Relaxed structures from a DFT study of P on Hf's site in HfZrO4 (P21)

They can include metastable forms and reference structures, such as a clean host or a free molecule. Learned potentials proposed many of the starting structures, and made any amorphous part.

A periodic cell (Hf31O128PZr32, atomic moments summing to 0.7 μB), relaxed in r2SCAN:
192
Lattice="10.1016 -10.1551 -0.0009 -10.1016 -10.1551 0.0009 -10.097 0 -10.5312" pbc="T T T"
Hf -13.932 -15.278 -10.37
Hf -8.931 -15.206 -10.362
Hf -3.866 -10.164 -10.355
Hf -13.979 -10.145 -10.358
Hf -8.922 -10.142 -10.367
Hf -8.917 -5.068 -10.368
Hf -13.947 -5.047 -10.372
P -18.393 -10.291 -10.12
O -17.923 -11.78 -9.882
O -7.905 -17.054 -9.819
O -2.831 -11.955 -9.83
O -12.938 -11.93 -9.836
O -7.897 -11.947 -9.838
O -12.951 -6.872 -9.831
O -7.884 -6.855 -9.829
O -2.831 -6.892 -9.827
O -5.199 -3.824 -9.358
O -5.235 -13.962 -9.343
O -10.289 -13.921 -9.328
O -15.385 -8.886 -9.305
O -10.3 -8.87 -9.345
O -5.254 -8.883 -9.339
O -10.274 -3.803 -9.333
O -0.357 -8.748 -9.151
O -5.233 -16.497 -9.144
O -10.258 -16.42 -9.129
O -0.174 -11.469 -9.074
O -15.32 -11.437 -9.141
O -10.276 -11.399 -9.136
O -5.238 -11.429 -9.13
O -5.215 -6.352 -9.121
O -10.272 -6.335 -9.132
O -7.979 -19.746 -8.724
O -12.975 -14.523 -8.613
O -7.937 -14.512 -8.609
O -2.893 -14.538 -8.605
O -2.942 -9.494 -8.574
O -13.009 -9.44 -8.613
O -7.939 -9.441 -8.615
O -7.903 -4.292 -8.647
Zr -9.005 -17.731 -8.081
Zr -13.937 -12.703 -8.075
Zr -8.915 -12.668 -8.069
Zr -3.851 -12.677 -8.071
Zr -13.956 -7.593 -8.063
Zr -8.912 -7.603 -8.068
Zr -3.844 -7.622 -8.068
Zr -8.968 -2.537 -8.008
Zr -1.148 -10.132 -7.773
Zr -11.277 -15.199 -7.719
Zr -6.243 -15.228 -7.737
Zr -16.234 -10.175 -7.66
Zr -11.281 -10.134 -7.742
Zr -6.223 -10.141 -7.741
Zr -11.287 -5.07 -7.741
Zr -6.225 -5.067 -7.748
O -7.21 -17.101 -7.21
O -12.247 -11.985 -7.195
O -7.206 -11.979 -7.188
O -2.16 -12.005 -7.176
O -12.252 -6.91 -7.198
O -7.209 -6.888 -7.193
O -2.154 -6.884 -7.178
O -7.204 -1.821 -7.211
O -4.87 -13.963 -6.68
O -9.91 -13.946 -6.656
O -9.918 -8.874 -6.698
O -4.871 -8.875 -6.67
O -9.923 -3.804 -6.669
O -4.871 -3.799 -6.686
O -14.927 -8.879 -6.644
O 0.237 -8.887 -6.63
O -9.9 -16.49 -6.476
O -4.86 -16.499 -6.475
O -14.945 -11.414 -6.471
O -9.894 -11.405 -6.483
O -4.853 -11.416 -6.466
O -9.902 -6.335 -6.466
O -4.854 -6.336 -6.459
O 0.196 -11.42 -6.447
O -7.251 -14.498 -5.969
O -2.195 -14.5 -5.967
O -12.287 -9.417 -5.972
O -7.25 -9.394 -5.97
O -2.185 -9.395 -5.97
O 2.859 -9.428 -6.021
O -7.263 -4.324 -5.981
O -2.202 -4.322 -5.959
Hf -6.229 -17.766 -5.446
Hf -11.262 -12.674 -5.431
Hf -6.223 -12.695 -5.448
Hf -1.181 -12.688 -5.436
Hf -11.265 -7.613 -5.436
Hf -6.221 -7.604 -5.438
Hf -1.173 -7.61 -5.435
Hf -6.225 -2.549 -5.436
Hf -8.929 -15.218 -5.081
Hf -3.874 -15.234 -5.103
Hf -13.947 -10.142 -5.06
Hf -8.921 -10.147 -5.111
Hf -3.863 -10.136 -5.122
Hf 1.17 -10.141 -5.092
Hf -8.924 -5.081 -5.086
Hf -3.87 -5.079 -5.091
O -2.85 -17.033 -4.579
O 2.211 -11.951 -4.575
O -7.878 -11.93 -4.556
O -2.841 -11.936 -4.569
O -7.887 -6.857 -4.564
O -2.852 -6.884 -4.556
O 2.2 -6.875 -4.575
O -2.848 -1.798 -4.569
O -5.24 -13.956 -4.077
O -0.185 -13.95 -4.069
O -10.258 -8.873 -4.12
O -5.243 -8.886 -4.08
O -0.205 -8.873 -4.053
O 4.848 -8.885 -4.072
O -5.252 -3.815 -4.078
O -0.195 -3.784 -4.05
O -5.228 -16.498 -3.868
O -0.192 -16.49 -3.863
O -10.287 -11.405 -3.907
O -5.214 -11.42 -3.877
O -0.174 -11.407 -3.863
O 4.877 -11.425 -3.865
O -0.182 -6.331 -3.867
O -5.224 -6.354 -3.847
O -2.882 -14.513 -3.36
O 2.165 -9.436 -3.364
O -2.875 -19.586 -3.346
O -7.946 -14.534 -3.343
O 2.161 -14.529 -3.337
O -7.939 -9.457 -3.303
O -2.91 -9.451 -3.337
O -2.894 -4.372 -3.34
Zr -3.853 -17.76 -2.793
Zr -3.832 -12.687 -2.823
Zr 1.185 -12.675 -2.804
Zr -8.935 -12.645 -2.779
Zr -8.941 -7.598 -2.788
Zr -3.871 -7.621 -2.79
Zr 1.179 -7.598 -2.801
Zr -3.855 -2.529 -2.79
Zr -6.243 -15.229 -2.488
Zr -1.179 -15.217 -2.453
Zr -6.232 -10.201 -2.533
Zr -1.182 -10.136 -2.474
Zr 3.874 -10.145 -2.473
Zr -6.235 -5.079 -2.468
Zr -1.18 -5.047 -2.453
Zr -11.234 -10.147 -2.444
O -2.196 -16.999 -1.904
O -7.149 -12.036 -1.943
O -2.139 -11.982 -1.935
O 2.892 -11.987 -1.926
O -7.199 -6.956 -1.891
O -2.164 -6.898 -1.925
O 2.885 -6.899 -1.926
O -2.173 -1.825 -1.907
O -10.058 -8.757 -1.529
O -4.849 -13.967 -1.423
O 0.192 -13.934 -1.397
O -4.976 -8.891 -1.39
O 0.171 -8.872 -1.408
O 5.227 -8.881 -1.412
O -4.87 -3.809 -1.414
O 0.207 -3.807 -1.386
O -9.893 -11.434 -1.289
O -4.87 -16.496 -1.198
O 0.205 -16.456 -1.195
O -4.811 -11.428 -1.22
O 0.199 -11.399 -1.206
O 5.238 -11.422 -1.198
O -4.841 -6.339 -1.19
O 0.195 -6.338 -1.202
O -2.197 -14.46 -0.699
O 2.863 -14.509 -0.699
O -2.235 -9.389 -0.716
O 2.84 -9.402 -0.716
O 7.886 -9.415 -0.688
O -2.181 -4.32 -0.696
O 2.862 -4.315 -0.704
O -7.299 -9.59 -0.568
Hf -1.131 -17.822 -0.171
Hf -6.115 -12.746 -0.231
Hf -1.161 -12.67 -0.174
Hf 3.88 -12.695 -0.17
Hf -1.175 -7.602 -0.178
Hf 3.881 -7.615 -0.174
Hf -1.102 -2.462 -0.172
Hf -6.195 -7.548 -0.132

A periodic cell (Hf15O64PZr16, charge +1), relaxed in r2SCAN:
96
Lattice="-0.0046 0 10.5321 10.0993 0 5.2652 -0.0023 10.1551 5.266" pbc="T T T"
O 1.978 0.4 1.702
Zr 1.09 2.558 2.422
O 2.876 3.207 3.302
O 0.194 1.311 3.892
O 5.216 1.286 3.859
O 0.239 6.484 3.911
O 0.207 3.885 4.058
O 2.813 0.747 4.472
O 7.86 0.792 4.575
O 2.9 5.797 4.596
Hf 3.842 2.556 5.088
Hf 1.162 0.056 5.459
Hf 6.219 0.055 5.459
Hf 1.192 5.131 5.467
O 2.263 8.279 5.939
O 2.19 3.321 5.964
O 7.237 3.272 6.011
O 4.81 1.282 6.453
O 4.927 6.351 6.484
O 9.679 1.429 6.639
O 0.087 9.034 6.643
O 4.877 3.813 6.715
O 2.162 0.756 7.201
O 2.175 5.803 7.226
O 7.264 5.853 7.2
O 7.116 0.689 7.258
Zr 6.229 2.538 7.771
Zr 1.151 2.606 7.754
Zr 6.312 7.654 7.76
Zr 1.201 7.616 7.859
Zr 8.933 0.083 8.057
Zr 3.892 5.086 8.084
Zr 8.955 5.176 8.106
Zr 3.886 10.15 8.076
O 7.912 3.356 8.635
O 2.946 8.304 8.601
O 8.089 8.373 8.646
O 2.884 3.229 8.662
O 5.273 6.368 9.13
O 5.025 1.268 9.169
O 0.206 6.394 9.189
O 0.192 3.895 9.347
O 5.277 8.92 9.319
O 5.243 3.827 9.376
O 0.204 8.934 9.381
O 7.836 0.843 9.793
O 2.54 0.35 9.943
O 2.876 5.829 9.856
O 7.95 5.912 9.874
Hf 3.884 2.621 10.42
Hf 8.922 2.614 10.357
Hf 3.92 7.617 10.378
Hf 9.003 7.723 10.416
Hf 6.205 0.053 10.712
Hf 1.175 5.109 10.722
Hf 6.276 5.115 10.705
O 2.168 3.257 11.245
O 2.257 8.409 11.24
O 7.245 3.311 11.261
O 7.327 8.434 11.264
O 9.89 1.325 11.685
O 4.894 6.366 11.736
O 4.77 1.272 11.752
O 9.933 6.452 11.794
O 4.857 3.825 11.94
O 9.9 3.886 11.938
O 4.891 8.899 11.935
O 7.192 0.775 12.454
O 2.174 5.81 12.466
O 7.225 5.823 12.462
Zr 6.23 2.592 13.04
Zr 1.263 7.648 12.996
Zr 6.288 7.655 13.004
Zr 8.909 0.117 13.331
Zr 3.862 5.083 13.348
Zr 3.815 10.11 13.301
Zr 8.913 5.138 13.37
O 3.013 8.217 13.848
O 8.031 8.323 13.849
O 7.866 3.375 13.93
O 10.092 1.467 14.251
O 5.282 6.345 14.397
O 5.205 3.826 14.631
O 5.328 8.896 14.594
O 0.478 9.129 14.892
O 7.916 5.884 15.142
Hf 8.946 2.548 15.641
Hf 4.035 7.565 15.596
Hf 8.939 7.667 15.671
Hf 6.273 5.044 15.995
P 1.532 9.663 16.127
O 7.299 8.458 16.537
O 9.945 6.427 17.028
O 9.931 3.915 17.215
O 4.893 8.883 17.195
O 9.991 8.956 17.297

A periodic cell (Hf15O64PZr16, charge +1), relaxed in r2SCAN:
96
Lattice="-0.0046 0 10.5321 10.0993 0 5.2652 -0.0023 10.1551 5.266" pbc="T T T"
O 0.232 1.096 0.715
O 2.122 0.523 1.787
Zr 1.208 2.467 2.37
O 2.878 3.222 3.281
O 0.043 1.278 3.615
O 5.21 1.265 3.83
O 0.193 6.478 3.89
O 0.205 3.846 4.028
O 7.856 0.747 4.531
O 2.771 0.791 4.455
O 2.82 5.855 4.525
Hf 3.861 2.537 5.065
Hf 6.227 0.015 5.42
Hf 1.159 5.101 5.418
O 2.225 3.351 5.93
O 2.153 8.597 5.923
O 7.246 3.259 5.954
O 4.844 1.255 6.419
O 4.9 6.339 6.449
O 4.873 3.799 6.671
O 2.176 0.739 7.147
O 7.259 0.775 7.136
O 2.213 5.909 7.118
O 7.254 5.822 7.164
Zr 6.228 2.544 7.714
Zr 1.179 2.559 7.664
Zr 1.154 7.626 7.795
Zr 6.3 7.607 7.762
Zr 3.865 5.082 8.032
Zr 8.94 5.101 8.081
Zr 3.894 10.127 8.051
O 2.87 3.257 8.605
O 7.887 3.338 8.607
O 2.879 8.344 8.621
O 8.039 8.345 8.681
O 5.051 1.248 9.098
O 5.234 6.333 9.102
O 0.169 6.364 9.132
O 0.193 3.846 9.311
O 5.237 3.806 9.329
O 5.261 8.879 9.333
O 0.139 8.878 9.434
O 7.772 0.807 9.78
O 2.825 5.832 9.794
O 7.924 5.874 9.829
O 2.487 0.657 9.88
Hf 8.912 2.548 10.286
Hf 3.898 7.586 10.341
Hf 3.878 2.582 10.351
Hf 8.999 7.739 10.446
Hf 6.182 0.001 10.702
Hf 1.175 5.043 10.674
Hf 6.274 5.078 10.673
Hf 1.204 10.11 10.685
O 2.231 3.312 11.216
O 7.264 3.295 11.229
O 2.266 8.376 11.247
O 7.281 8.405 11.299
O 9.933 1.232 11.495
O 4.784 1.248 11.696
O 4.863 6.336 11.71
O 9.917 6.356 11.737
O 4.868 3.797 11.909
O 9.903 3.813 11.902
O 4.875 8.883 11.95
O 9.868 8.82 12.104
O 7.182 0.762 12.426
O 2.172 5.789 12.424
O 7.202 5.8 12.449
Zr 6.23 2.564 12.991
Zr 1.264 7.572 13
Zr 6.21 7.594 13.008
Zr 8.873 0.021 13.255
Zr 3.868 5.064 13.311
Zr 8.912 5.086 13.322
Zr 3.817 10.11 13.279
Zr 8.81 10.052 13.357
O 7.869 3.337 13.906
O 2.92 8.299 13.88
O 9.967 1.494 13.998
O 7.859 8.318 13.987
O 5.203 6.344 14.393
O 5.2 3.813 14.591
O 5.214 8.873 14.636
O 0.367 9.256 14.963
O 7.889 5.845 15.098
Hf 8.952 2.473 15.536
Hf 3.876 7.591 15.643
Hf 8.912 7.579 15.699
Hf 6.248 5.036 15.958
P 1.407 10.088 16.075
O 7.314 8.45 16.592
O 9.922 6.285 17.004
O 9.889 3.674 17.186
O 4.88 8.846 17.226
O 10 8.847 17.322

A periodic cell (Hf15O64PZr16, charge +1), relaxed in r2SCAN:
96
Lattice="-0.0046 0 10.5321 10.0993 0 5.2652 -0.0023 10.1551 5.266" pbc="T T T"
O 0.369 0.86 0.794
Zr 1.282 2.527 2.43
O 2.789 3.422 3.456
O 0.096 1.249 3.591
O 5.217 1.245 3.823
O 0.134 6.435 3.86
O 0.16 3.83 4.069
O 2.776 0.832 4.496
O 2.77 5.944 4.53
O 7.876 0.706 4.564
Hf 3.867 2.538 5.096
Hf 1.178 5.057 5.414
O 7.232 3.227 5.973
O 2.269 3.387 6.028
O 2.085 8.873 6.047
O 4.855 1.23 6.413
O 4.893 6.305 6.446
O 4.878 3.764 6.72
O 2.166 0.734 7.135
O 7.263 0.736 7.136
O 2.236 5.971 7.101
O 7.234 5.786 7.186
Zr 1.169 2.525 7.699
Zr 6.196 2.49 7.768
Zr 1.112 7.6 7.789
Zr 6.258 7.571 7.77
Zr 3.883 10.153 8.019
Zr 3.819 5.014 8.06
Zr 8.914 5.043 8.064
O 7.851 3.305 8.633
O 2.797 8.443 8.634
O 2.826 3.236 8.676
O 8.005 8.311 8.679
O 4.995 1.21 9.073
O 5.183 6.282 9.096
O 0.108 6.352 9.099
O 0.162 3.832 9.329
O 5.259 8.831 9.332
O 5.17 3.737 9.412
O 0.116 8.861 9.414
O 2.398 0.661 9.793
O 7.795 0.807 9.753
O 7.857 5.828 9.834
O 2.749 5.897 9.752
Hf 8.904 2.531 10.31
Hf 3.866 7.584 10.327
Hf 8.884 7.588 10.438
Hf 3.781 2.467 10.49
Hf 6.202 5.025 10.684
Hf 1.142 5.07 10.658
Hf 1.209 10.102 10.657
Hf 6.215 10.136 10.676
O 2.21 3.451 11.238
O 7.281 3.309 11.269
O 7.205 8.342 11.273
O 2.26 8.384 11.271
O 9.941 1.204 11.5
O 5.024 1.237 11.624
O 4.828 6.311 11.701
O 9.92 6.254 11.706
O 9.908 3.755 11.932
O 4.847 8.855 11.941
O 4.823 3.747 11.98
O 9.719 8.65 12.092
O 7.255 0.738 12.418
O 2.687 1.236 12.354
O 2.159 5.823 12.416
O 7.183 5.794 12.456
Zr 6.231 2.523 12.982
Zr 1.237 7.551 13.006
Zr 6.199 7.584 13.002
Zr 3.807 10.086 13.242
Zr 8.886 5.041 13.304
Zr 3.845 5.084 13.336
Zr 8.847 10.034 13.324
O 7.869 3.296 13.942
O 2.857 8.331 13.944
O 7.806 8.352 14.012
O 9.98 1.435 14.061
O 5.172 6.351 14.411
O 5.2 3.803 14.613
O 5.202 8.854 14.612
O 0.343 9.148 14.829
O 7.856 5.825 15.094
Hf 8.908 2.471 15.542
Hf 3.911 7.581 15.64
Hf 8.887 7.559 15.682
P 1.284 10.004 15.791
Hf 6.246 10.098 15.927
Hf 6.246 5.002 15.985
O 7.293 8.397 16.608
O 9.883 6.255 16.991
O 9.854 3.6 17.192
O 4.842 8.818 17.205
O 9.975 8.812 17.292
Zr 8.873 10.129 18.518

A periodic cell (Hf15O64PZr16, charge +1), relaxed in HSE06:
96
Lattice="-0.0046 0 10.5321 10.0993 0 5.2652 -0.0023 10.1551 5.266" pbc="T T T"
O 1.893 0.346 1.565
Zr 1.055 2.522 2.392
O 2.853 3.165 3.266
O 5.227 1.224 3.816
O 0.214 1.259 3.856
O 0.243 6.512 3.881
O 0.198 3.855 4.01
O 2.823 0.691 4.413
O 7.872 0.738 4.544
O 2.907 5.76 4.524
Hf 3.84 2.487 5.042
Hf 1.219 5.064 5.429
O 2.202 3.273 5.938
O 2.31 8.332 5.904
O 7.237 3.208 5.985
O 4.828 1.224 6.419
O 4.959 6.287 6.451
O 9.652 1.379 6.649
O 4.894 3.755 6.694
O 7.123 0.629 7.232
O 2.208 0.719 7.171
O 2.229 5.808 7.157
O 7.307 5.833 7.157
Zr 1.162 2.534 7.708
Zr 6.254 2.484 7.74
Zr 6.347 7.6 7.748
Zr 1.153 7.563 7.817
Zr 3.899 5.032 8.035
Zr 8.969 5.156 8.091
Zr 3.922 10.064 8.066
O 2.872 3.203 8.624
O 7.905 3.337 8.607
O 2.894 8.304 8.574
O 8.094 8.368 8.675
O 5.08 1.235 9.111
O 0.185 6.332 9.123
O 5.273 6.317 9.076
O 0.184 3.83 9.3
O 5.24 3.783 9.334
O 5.264 8.866 9.274
O 0.157 8.868 9.431
O 7.842 0.807 9.779
O 2.879 5.773 9.793
O 7.961 5.869 9.834
O 2.734 0.402 9.858
Hf 8.925 2.553 10.326
Hf 3.918 7.548 10.325
Hf 3.889 2.558 10.37
Hf 9.013 7.687 10.478
Hf 1.177 5.036 10.662
Hf 6.287 5.064 10.668
Hf 1.175 10.14 10.709
Hf 6.233 10.144 10.701
O 2.151 3.174 11.207
O 7.249 3.269 11.241
O 2.263 8.333 11.199
O 7.256 8.335 11.234
O 4.764 1.198 11.725
O 9.904 1.251 11.65
O 4.888 6.293 11.704
O 9.965 6.298 11.739
O 4.863 3.756 11.909
O 9.915 3.792 11.915
O 4.88 8.835 11.906
O 9.846 8.715 12.153
O 7.201 0.752 12.423
O 2.205 5.731 12.407
O 7.253 5.791 12.428
Zr 1.317 7.539 12.923
Zr 6.229 2.534 13.001
Zr 6.278 7.594 12.974
Zr 3.877 10.072 13.236
Zr 8.889 0.073 13.292
Zr 3.878 5.002 13.307
Zr 8.913 5.045 13.324
Zr 8.929 10.153 13.322
O 2.97 8.222 13.834
O 7.848 3.317 13.895
O 7.89 8.299 13.938
O 10.083 1.426 14.183
O 5.278 6.285 14.349
O 5.196 3.766 14.586
O 5.288 8.846 14.568
O 7.926 5.8 15.097
O 0.526 9.302 15.143
Hf 8.949 2.475 15.619
Hf 4.043 7.492 15.568
Hf 8.903 7.582 15.649
Hf 6.21 10.145 15.942
Hf 6.28 4.973 15.959
P 1.758 9.734 15.992
O 7.327 8.434 16.58
O 9.971 6.361 16.989
O 9.93 3.871 17.193
O 4.925 8.814 17.193
O 10.062 8.911 17.394

A periodic cell (Hf15O64PZr16, net moment 1 μB), relaxed in HSE06:
96
Lattice="-0.0046 0 10.5321 10.0993 0 5.2652 -0.0023 10.1551 5.266" pbc="T T T"
O 2.115 0.57 1.8
Zr 1.07 2.583 2.449
O 2.844 3.23 3.323
O 0.208 1.274 3.872
O 5.251 1.269 3.863
O 0.199 6.356 3.876
O 0.168 3.818 4.049
O 2.849 0.736 4.494
O 7.892 0.735 4.573
O 2.859 5.824 4.554
Hf 3.848 2.542 5.085
Hf 1.162 0.019 5.428
Hf 6.239 0.002 5.449
Hf 1.169 5.087 5.439
O 2.256 8.536 5.917
O 7.226 3.237 5.985
O 2.195 3.308 5.978
O 4.887 6.316 6.439
O 4.825 1.255 6.454
O 9.728 1.408 6.651
O 4.868 3.789 6.7
O 2.171 0.721 7.215
O 7.136 0.671 7.234
O 7.227 5.803 7.18
O 2.194 5.876 7.157
Zr 6.223 2.514 7.742
Zr 1.139 2.559 7.745
Zr 6.253 7.603 7.728
Zr 1.11 7.627 7.785
Zr 8.943 0.027 8.02
Zr 3.85 5.068 8.044
Zr 8.907 5.124 8.09
Zr 3.952 10.122 8.127
O 2.86 3.232 8.641
O 7.895 3.297 8.615
O 2.856 8.343 8.588
O 7.897 8.35 8.619
O 0.026 1.406 8.988
O 5.092 1.27 9.133
O 5.206 6.345 9.083
O 0.169 6.38 9.136
O 5.227 3.818 9.338
O 0.177 3.862 9.331
O 0.177 8.911 9.329
O 5.215 8.886 9.322
O 7.868 0.776 9.798
O 2.843 5.801 9.812
O 7.909 5.855 9.826
O 2.779 0.559 9.958
Hf 8.904 2.542 10.356
Hf 3.886 2.603 10.4
Hf 3.844 7.588 10.356
Hf 8.997 7.704 10.356
Hf 6.222 0.015 10.711
Hf 1.15 5.103 10.72
Hf 6.246 5.096 10.685
O 7.225 3.281 11.241
O 2.195 8.375 11.241
O 7.253 8.364 11.235
O 2.16 3.252 11.251
O 9.921 1.292 11.693
O 4.861 6.341 11.71
O 9.925 6.366 11.743
O 4.801 1.26 11.759
O 4.851 3.805 11.936
O 9.9 3.833 11.944
O 4.864 8.873 11.932
O 9.92 8.858 11.989
O 7.206 0.746 12.446
O 2.165 5.8 12.453
O 7.214 5.794 12.45
Zr 6.24 2.551 13.006
Zr 6.268 7.621 12.973
Zr 1.149 7.673 13.017
Zr 8.949 0.014 13.347
Zr 3.829 5.067 13.317
Zr 8.899 5.09 13.346
Zr 3.859 10.099 13.266
O 7.867 3.326 13.899
O 2.922 8.287 13.854
O 7.926 8.317 13.877
O 5.23 6.343 14.355
O 0.185 8.885 14.491
O 5.192 3.809 14.596
O 5.267 8.887 14.571
O 7.905 5.829 15.105
Hf 8.952 2.493 15.631
Hf 3.977 7.562 15.563
Hf 8.904 7.649 15.635
Hf 6.253 5.021 15.963
P 1.784 10.02 16.209
O 7.225 8.38 16.505
O 9.903 6.401 17.025
O 9.917 3.895 17.213
O 4.863 8.867 17.203
O 9.903 8.926 17.167

A periodic cell (Hf15O64PZr16, charge -1), relaxed in HSE06:
96
Lattice="-0.0046 0 10.5321 10.0993 0 5.2652 -0.0023 10.1551 5.266" pbc="T T T"
O 2.198 0.656 1.826
Zr 1.106 2.554 2.441
O 2.858 3.247 3.337
O 0.238 1.261 3.878
O 5.257 1.266 3.86
O 0.206 6.317 3.867
O 0.178 3.796 4.052
O 2.872 0.736 4.526
O 7.895 0.73 4.581
O 2.86 5.834 4.558
Hf 3.867 2.538 5.088
Hf 1.178 0.009 5.423
Hf 1.178 5.072 5.43
O 7.243 3.248 5.976
O 2.21 3.297 5.98
O 2.294 8.585 5.974
O 4.88 6.326 6.443
O 4.837 1.26 6.463
O 9.698 1.427 6.69
O 4.879 3.796 6.694
O 2.176 0.706 7.236
O 7.142 0.661 7.23
O 7.231 5.794 7.183
O 2.205 5.868 7.154
Zr 1.153 2.547 7.743
Zr 6.239 2.518 7.732
Zr 1.129 7.647 7.736
Zr 6.247 7.601 7.736
Zr 8.951 0.019 8.02
Zr 3.859 5.065 8.05
Zr 8.917 5.1 8.082
Zr 3.939 10.131 8.106
O 2.881 3.218 8.632
O 7.912 3.281 8.613
O 2.856 8.349 8.608
O 7.849 8.364 8.639
O 0.01 1.408 8.966
O 5.187 1.278 9.126
O 5.212 6.34 9.092
O 0.181 6.382 9.118
O 5.239 3.816 9.338
O 0.195 3.856 9.332
O 0.192 8.907 9.309
O 5.204 8.883 9.341
O 7.906 0.757 9.808
O 2.854 5.797 9.81
O 7.91 5.839 9.82
O 2.978 0.573 10.001
Hf 8.924 2.529 10.359
Hf 3.905 2.571 10.399
Hf 3.849 7.594 10.361
Hf 8.981 7.678 10.355
Hf 6.246 0.009 10.712
Hf 1.163 5.101 10.715
Hf 6.247 5.09 10.692
Hf 6.235 10.142 10.718
O 2.186 3.257 11.24
O 7.245 3.283 11.238
O 7.23 8.34 11.234
O 2.192 8.358 11.243
O 9.949 1.284 11.686
O 4.864 6.337 11.717
O 9.94 6.338 11.723
O 4.874 1.275 11.765
O 4.87 3.805 11.946
O 9.913 3.817 11.947
O 9.839 8.798 12.008
O 4.856 8.873 11.955
O 7.242 0.749 12.443
O 2.177 5.795 12.452
O 7.227 5.795 12.453
Zr 6.256 2.546 13.006
Zr 6.258 7.619 12.985
Zr 1.145 7.663 13.011
Zr 3.844 5.072 13.325
Zr 8.917 5.087 13.343
Zr 3.875 10.12 13.312
O 7.887 3.325 13.896
O 2.905 8.303 13.87
O 7.902 8.322 13.899
O 5.23 6.343 14.367
O 0.122 8.809 14.426
O 5.211 3.808 14.598
O 5.26 8.882 14.594
O 7.915 5.825 15.102
Hf 8.96 2.482 15.632
Hf 3.931 7.599 15.594
Hf 8.918 7.649 15.62
Hf 6.252 5.04 15.962
P 1.741 10.128 16.155
O 7.241 8.366 16.513
O 9.908 6.393 17.017
O 9.901 8.921 17.139
O 9.946 3.889 17.212
O 4.895 8.879 17.225
Zr 8.956 10.148 18.61

A periodic cell (Hf15O64PZr16, charge +1), relaxed in DD-RSH-CAM:
96
Lattice="-0.0046 0 10.5321 10.0993 0 5.2652 -0.0023 10.1551 5.266" pbc="T T T"
O 1.902 0.364 1.557
Zr 1.05 2.51 2.391
O 2.833 3.188 3.279
O 0.196 1.25 3.841
O 5.21 1.216 3.796
O 0.229 6.518 3.858
O 0.183 3.85 4.029
O 2.807 0.703 4.398
O 7.85 0.756 4.524
O 2.884 5.773 4.504
Hf 3.833 2.466 5.041
Hf 1.224 5.049 5.431
O 2.345 8.363 5.915
O 7.253 3.225 6.001
O 2.221 3.285 5.955
O 4.842 1.217 6.403
O 4.978 6.278 6.431
O 9.653 1.379 6.645
O 4.913 3.748 6.718
O 2.253 5.828 7.137
O 7.334 5.859 7.143
O 7.138 0.649 7.218
O 2.225 0.743 7.156
Zr 1.162 2.521 7.712
Zr 6.262 2.477 7.746
Zr 1.155 7.54 7.822
Zr 6.356 7.59 7.755
Zr 3.896 5.018 8.033
Zr 8.967 5.148 8.092
Zr 3.925 10.045 8.062
O 2.852 3.219 8.634
O 7.885 3.364 8.622
O 2.877 8.32 8.581
O 8.087 8.394 8.693
O 5.259 6.309 9.05
O 5.065 1.229 9.088
O 0.167 6.318 9.101
O 0.159 3.823 9.322
O 5.249 8.857 9.291
O 5.225 3.778 9.353
O 0.14 8.858 9.454
O 7.822 0.825 9.762
O 2.858 5.79 9.77
O 7.945 5.892 9.816
O 2.729 0.41 9.856
Hf 8.917 2.543 10.327
Hf 3.913 7.533 10.324
Hf 3.888 2.547 10.366
Hf 9.013 7.681 10.488
Hf 1.18 5.019 10.659
Hf 6.297 5.053 10.663
Hf 1.179 10.126 10.707
Hf 6.237 10.132 10.701
O 2.165 3.178 11.221
O 2.285 8.354 11.21
O 7.267 3.29 11.262
O 7.273 8.355 11.257
O 9.918 1.248 11.634
O 4.775 1.184 11.707
O 4.908 6.282 11.676
O 9.984 6.289 11.718
O 4.872 3.738 11.93
O 9.932 3.781 11.935
O 4.898 8.825 11.925
O 9.847 8.69 12.186
O 7.216 0.775 12.404
O 2.23 5.745 12.384
O 7.272 5.812 12.416
Zr 1.33 7.526 12.915
Zr 6.231 2.52 13.007
Zr 6.28 7.58 12.978
Zr 3.87 10.058 13.23
Zr 8.879 0.07 13.276
Zr 3.871 4.987 13.302
Zr 8.908 5.029 13.315
Zr 8.923 10.144 13.318
O 2.957 8.239 13.837
O 7.821 3.341 13.908
O 7.863 8.329 13.954
O 10.057 1.426 14.16
O 5.254 6.277 14.325
O 5.179 3.758 14.603
O 5.272 8.838 14.586
O 7.902 5.814 15.074
O 0.53 9.328 15.198
Hf 8.936 2.46 15.618
Hf 4.032 7.474 15.566
Hf 8.891 7.561 15.64
Hf 6.218 10.128 15.943
Hf 6.281 4.96 15.957
P 1.775 9.744 16.001
O 7.353 8.451 16.599
O 9.99 6.362 16.969
O 9.951 3.873 17.22
O 4.951 8.803 17.217
O 10.089 8.916 17.427
